Relaxed structures: SnS2

In SnS2, every S atom was replaced by O, Se or Te. Each began in the structure of SnS2, and the atoms and the lattice relaxed within its symmetry.

SnS2 (R-3m), relaxed in r2SCAN+D3(BJ) (VASP):
{"group": "R-3m", "cell": {"a": 3.658, "c": 53.491}, "sites": [["S", "6c", 0, 0, 0.1385], ["S", "6c", 0, 0, 0.2495], ["S", "6c", 0, 0, 0.3607], ["Sn", "3a", 0, 0, 0], ["Sn", "6c", 0, 0, 0.4445]]}

SnS2 (R-3m), relaxed in rev-vdW-DF2 (VASP):
{"group": "R-3m", "cell": {"a": 3.686, "c": 52.83}, "sites": [["S", "6c", 0, 0, 0.1394], ["S", "6c", 0, 0, 0.2501], ["S", "6c", 0, 0, 0.3614], ["Sn", "3a", 0, 0, 0], ["Sn", "6c", 0, 0, 0.4447]]}

SnS2 (R-3m), relaxed in BEEF-vdW (VASP):
{"group": "R-3m", "cell": {"a": 3.719, "c": 57.551}, "sites": [["S", "6c", 0, 0, 0.1369], ["S", "6c", 0, 0, 0.2478], ["S", "6c", 0, 0, 0.359], ["Sn", "3a", 0, 0, 0], ["Sn", "6c", 0, 0, 0.4445]]}

SnS2 (R-3m), relaxed in vdW-DF-C09 (SIESTA):
{"group": "R-3m", "cell": {"a": 3.701, "c": 51.104}, "sites": [["S", "6c", 0, 0, 0.1409], ["S", "6c", 0, 0, 0.251], ["S", "6c", 0, 0, 0.3626], ["Sn", "3a", 0, 0, 0], ["Sn", "6c", 0, 0, 0.445]]}

SnO2 (R-3m), relaxed in r2SCAN+D3(BJ) (VASP):
{"group": "R-3m", "cell": {"a": 3.202, "c": 39.579}, "sites": [["O", "6c", 0, 0, 0.1349], ["O", "6c", 0, 0, 0.2482], ["O", "6c", 0, 0, 0.3582], ["Sn", "3a", 0, 0, 0], ["Sn", "6c", 0, 0, 0.4433]]}

SnO2 (R-3m), relaxed in rev-vdW-DF2 (VASP):
{"group": "R-3m", "cell": {"a": 3.231, "c": 39.883}, "sites": [["O", "6c", 0, 0, 0.1351], ["O", "6c", 0, 0, 0.2484], ["O", "6c", 0, 0, 0.3584], ["Sn", "3a", 0, 0, 0], ["Sn", "6c", 0, 0, 0.4433]]}

SnO2 (R-3m), relaxed in BEEF-vdW (VASP):
{"group": "R-3m", "cell": {"a": 3.249, "c": 43.217}, "sites": [["O", "6c", 0, 0, 0.1336], ["O", "6c", 0, 0, 0.2464], ["O", "6c", 0, 0, 0.3567], ["Sn", "3a", 0, 0, 0], ["Sn", "6c", 0, 0, 0.4436]]}

SnSe2 (R-3m), relaxed in BEEF-vdW (VASP):
{"group": "R-3m", "cell": {"a": 3.903, "c": 60.731}, "sites": [["Se", "6c", 0, 0, 0.1375], ["Se", "6c", 0, 0, 0.2485], ["Se", "6c", 0, 0, 0.3597], ["Sn", "3a", 0, 0, 0], ["Sn", "6c", 0, 0, 0.4445]]}

SnTe2 (R-3m), unstable to distortion according to a learned potential, relaxed in r2SCAN+D3(BJ) (VASP):
{"group": "R-3m", "cell": {"a": 4.162, "c": 56.99}, "sites": [["Sn", "3a", 0, 0, 0], ["Sn", "6c", 0, 0, 0.4452], ["Te", "6c", 0, 0, 0.1423], ["Te", "6c", 0, 0, 0.2522], ["Te", "6c", 0, 0, 0.3638]]}

SnTe2 (R-3m), unstable to distortion according to a learned potential, relaxed in rev-vdW-DF2 (VASP) (doubtful: it relaxed to a cell whose proportions differ from the given one's by over 8%):
{"group": "R-3m", "cell": {"a": 4.279, "c": 53.515}, "sites": [["Sn", "3a", 0, 0, 0], ["Sn", "6c", 0, 0, 0.4453], ["Te", "6c", 0, 0, 0.1451], ["Te", "6c", 0, 0, 0.2553], ["Te", "6c", 0, 0, 0.366]]}

SnTe2 (R-3m), unstable to distortion according to a learned potential, relaxed in BEEF-vdW (VASP):
{"group": "R-3m", "cell": {"a": 4.338, "c": 55.157}, "sites": [["Sn", "3a", 0, 0, 0], ["Sn", "6c", 0, 0, 0.4464], ["Te", "6c", 0, 0, 0.1456], ["Te", "6c", 0, 0, 0.2522], ["Te", "6c", 0, 0, 0.365]]}

SnTe2 (R-3m), unstable to distortion according to a learned potential, relaxed in vdW-DF-C09 (SIESTA) (doubtful: it relaxed to a cell whose proportions differ from the given one's by over 8%):
{"group": "R-3m", "cell": {"a": 4.272, "c": 53.56}, "sites": [["Sn", "3a", 0, 0, 0], ["Sn", "6c", 0, 0, 0.4454], ["Te", "6c", 0, 0, 0.1452], ["Te", "6c", 0, 0, 0.255], ["Te", "6c", 0, 0, 0.366]]}

SnSe2 (R-3m), held on the lattice of SnS2, relaxed in r2SCAN+D3(BJ) (VASP):
{"group": "R-3m", "cell": {"a": 3.659, "c": 53.47}, "sites": [["Se", "6c", 0, 0, 0.1413], ["Se", "6c", 0, 0, 0.2523], ["Se", "6c", 0, 0, 0.3635], ["Sn", "3a", 0, 0, 0], ["Sn", "6c", 0, 0, 0.4445]]}

SnSe2 (R-3m), held on the lattice of SnS2, relaxed in rev-vdW-DF2 (VASP):
{"group": "R-3m", "cell": {"a": 3.686, "c": 52.833}, "sites": [["Se", "6c", 0, 0, 0.1423], ["Se", "6c", 0, 0, 0.2532], ["Se", "6c", 0, 0, 0.3644], ["Sn", "3a", 0, 0, 0], ["Sn", "6c", 0, 0, 0.4446]]}

SnSe2 (R-3m), held on the lattice of SnS2, relaxed in BEEF-vdW (VASP):
{"group": "R-3m", "cell": {"a": 3.719, "c": 57.545}, "sites": [["Se", "6c", 0, 0, 0.1398], ["Se", "6c", 0, 0, 0.2508], ["Se", "6c", 0, 0, 0.362], ["Sn", "3a", 0, 0, 0], ["Sn", "6c", 0, 0, 0.4445]]}
